Relaxed crystal structures

Nb4N5 (P-4m2), relaxed in r2SCAN:
{"group": "P-4m2", "cell": {"a": 3.003, "c": 10.629}, "sites": [["Nb", "2g", 0, 0.5, 0.1324], ["Nb", "2g", 0, 0.5, 0.6006], ["N", "1a", 0, 0, 0], ["N", "2g", 0, 0.5, 0.3792], ["N", "2g", 0, 0.5, 0.8031]]}

NbN (P4/nmm), relaxed in r2SCAN:
{"group": "P4/nmm", "origin": 2, "cell": {"a": 3.075, "c": 4.541}, "sites": [["Nb", "2c", 0.25, 0.25, 0.2171], ["N", "2c", 0.25, 0.25, 0.7188]]}

Nb5N6 (Cmmm), relaxed in r2SCAN:
{"group": "Cmmm", "cell": {"a": 4.315, "b": 13.365, "c": 4.302}, "sites": [["Nb", "2c", 0.5, 0, 0.5], ["Nb", "4i", 0, 0.3495, 0], ["Nb", "4j", 0, 0.1487, 0.5], ["N", "2b", 0.5, 0, 0], ["N", "2d", 0, 0, 0.5], ["N", "4i", 0, 0.1779, 0], ["N", "4j", 0, 0.3285, 0.5]]}
